Monoclinic CdGa4P4Se from first principles

This crystal was derived from CdGa4P4S (R3m; itself a constructed crystal) by replacing S by Se.

Method
VASP relaxed the cell in HSE06, with PBE PAW potentials (P, Ga_d, Se, Cd), a 450 eV cutoff, Gaussian smearing of 0.02 eV, 25% exact exchange screened at 0.2 1/Å, and energies, forces and stresses corrected to twice the k-points along each axis by r2SCAN's change. A copy was also relaxed with r2SCAN (VASP) and the machine-learned potential SevenNet-0.

Computing times, on virtual CPUs of a shared AMD EPYC server
Method | k-points | One run
HSE06 (VASP) | 4×4×1 | 4.9 min on 12 CPUs
r2SCAN (VASP) | 8×8×2 | 4.7 min on 2 CPUs
SCAN+rVV10 (VASP) | 8×8×2 | 6.5 min on 2 CPUs
r2SCAN+D3(BJ) (VASP) | 8×8×2 | 6.9 min on 4 CPUs
B3LYP (VASP) | 4×4×1 | 3.9 min on 8 CPUs
SevenNet-0 | n/a | under 1 s on 1 CPU
One run is the wall time to compute the 10-atom cell from scratch, at fixed geometry with those k-points, plus any analysis of its bands, orbitals and charges, which differs between methods. Semilocal runs correct the energies, forces and stresses of HSE06 (VASP) and B3LYP (VASP) for a coarse k-mesh, and a single run's time leaves them out.

To within 0.02 Å, the relaxed crystal has the higher symmetry R3m. In a test of crystals so near a higher symmetry, about one in twenty had stopped over 1 meV per atom short of its minimum. The formation energy's elemental references include orthorhombic P. The HSE06 k-mesh is coarse, which can put its gap about 0.05 eV off.

Properties
Property | HSE06 | r2SCAN | SevenNet-0
Band gap (eV) | 2.13 | 1.67 | n/a
Formation energy (eV/atom) | −0.510 | −0.520 | −0.431
Volume per atom (Å³) | 21.78 | 21.63 | 22.21
Bulk modulus (GPa) | n/a | n/a | 66

In HSE06 the gap is direct; the valence edge is mainly P p and Se p; the conduction edge is mainly Ga s and P s. Local-orbital LDA in the program SIESTA disagrees on the band gap, giving 1.11 eV. PBEsol+D3 in the program GPAW disagrees on the band gap, giving 1.13 eV.

Stability
At 0 K, SevenNet-0 finds no imaginary vibration in a supercell of 40 atoms.

Structure
The crystal is monoclinic, Cm (No. 8), with a = 6.781 Å, b = 3.914 Å, c = 16.567 Å, β = 97.8°. Its sites are P 2a (0.947, 0, 0.8406), 2a (0.756, 0, 0.2667), 2a (0.550, 0, 0.6492), 2a (0.153, 0, 0.4581); Se 2a (0.358, 0, 0.0740); Ga 2a (0.804, 0, 0.4118), 2a (0.598, 0, 0.7943), 2a (0.407, 0, 0.2216), 2a (0.201, 0, 0.6031); Cd 2a (0.998, 0, 0.9931).